Relaxed crystal structures

KY(SeO3)2 (Pnma), relaxed in r2SCAN:
{"group": "Pnma", "cell": {"a": 13.432, "b": 5.737, "c": 8.705}, "sites": [["K", "4c", 0.1245, 0.25, 0.0053], ["Y", "4c", 0.4027, 0.25, 0.1925], ["Se", "4c", 0.2057, 0.25, 0.4885], ["Se", "4c", 0.4313, 0.25, 0.7802], ["O", "4c", 0.3255, 0.25, 0.4247], ["O", "4c", 0.475, 0.25, 0.9623], ["O", "8d", 0.0057, 0.5206, 0.2029], ["O", "8d", 0.2085, 0.0186, 0.6101]]}

YBiSe3 (R3m), relaxed in r2SCAN:
{"group": "R3m", "cell": {"a": 4.15, "c": 29.733}, "sites": [["Y", "3a", 0, 0, 0], ["Bi", "3a", 0, 0, 0.2037], ["Se", "3a", 0, 0, 0.3798], ["Se", "3a", 0, 0, 0.6057], ["Se", "3a", 0, 0, 0.8192]]}

CsY(SeO3)2 (Pa-3), relaxed in r2SCAN:
{"group": "Pa-3", "cell": {"a": 8.857}, "sites": [["Cs", "4a", 0, 0, 0], ["Y", "4b", 0.5, 0.5, 0.5], ["Se", "8c", 0.2379, 0.2379, 0.2379], ["O", "24d", 0.0821, 0.1796, 0.6614]]}

NaY(SeO3)2 (Pna21), relaxed in r2SCAN:
{"group": "Pna2_1", "cell": {"a": 12.778, "b": 8.523, "c": 5.398}, "sites": [["Na", "4a", 0.1188, 0.0105, 0], ["Y", "4a", 0.0845, 0.6764, 0.4484], ["Se", "4a", 0.0816, 0.2651, 0.5027], ["Se", "4a", 0.2029, 0.4694, 0.9554], ["O", "4a", 0.0153, 0.1481, 0.7017], ["O", "4a", 0.0155, 0.4353, 0.5864], ["O", "4a", 0.028, 0.2186, 0.2267], ["O", "4a", 0.1732, 0.9059, 0.403], ["O", "4a", 0.1999, 0.6289, 0.7667], ["O", "4a", 0.215, 0.5482, 0.2451]]}

RbY(SeO3)2 (Pnma), relaxed in r2SCAN:
{"group": "Pnma", "cell": {"a": 13.838, "b": 5.78, "c": 8.812}, "sites": [["Rb", "4c", 0.1265, 0.25, 0.009], ["Y", "4c", 0.399, 0.25, 0.1904], ["Se", "4c", 0.2028, 0.25, 0.4824], ["Se", "4c", 0.4379, 0.25, 0.7856], ["O", "4c", 0.3191, 0.25, 0.4172], ["O", "4c", 0.4749, 0.25, 0.9677], ["O", "8d", -0.0001, 0.5216, 0.2122], ["O", "8d", 0.205, 0.0211, 0.6029]]}

KY(TeO3)2 (Pnma), relaxed in r2SCAN:
{"group": "Pnma", "cell": {"a": 13.617, "b": 6.013, "c": 8.601}, "sites": [["K", "4c", 0.1277, 0.25, 0.002], ["Y", "4c", 0.4086, 0.25, 0.7882], ["Te", "4c", 0.1975, 0.25, 0.5055], ["Te", "4c", 0.4205, 0.25, 0.2205], ["O", "4c", 0.3318, 0.25, 0.5534], ["O", "4c", 0.4791, 0.25, 0.0242], ["O", "8d", 0.0099, 0.5135, 0.8065], ["O", "8d", 0.2012, 0.0106, 0.368]]}

RbY(TeO3)2 (Pnma), relaxed in r2SCAN:
{"group": "Pnma", "cell": {"a": 13.821, "b": 6.062, "c": 8.679}, "sites": [["Rb", "4c", 0.1338, 0.25, 0.0045], ["Y", "4c", 0.4073, 0.25, 0.7875], ["Te", "4c", 0.1954, 0.25, 0.506], ["Te", "4c", 0.4232, 0.25, 0.2165], ["O", "4c", 0.3273, 0.25, 0.5571], ["O", "4c", 0.4778, 0.25, 0.0203], ["O", "8d", 0.0081, 0.5143, 0.8003], ["O", "8d", 0.1985, 0.0131, 0.3691]]}

YSbSe3 (R3m), relaxed in r2SCAN:
{"group": "R3m", "cell": {"a": 4.097, "c": 29.447}, "sites": [["Y", "3a", 0, 0, 0], ["Sb", "3a", 0, 0, 0.204], ["Se", "3a", 0, 0, 0.3815], ["Se", "3a", 0, 0, 0.6047], ["Se", "3a", 0, 0, 0.8207]]}

Pb2ScSbO6 (C2/c), relaxed in r2SCAN:
{"group": "C2/c", "cell": {"a": 9.922, "b": 5.738, "c": 9.928, "beta": 109.05}, "sites": [["Pb", "8f", 0.129, 0.2243, 0.6287], ["Sc", "4e", 0, 0.2536, 0.25], ["Sb", "4c", 0.25, 0.25, 0], ["O", "8f", 0.1036, 0.2225, 0.0964], ["O", "8f", 0.141, 0.0194, 0.8575], ["O", "8f", 0.1451, 0.4932, 0.3731]]}
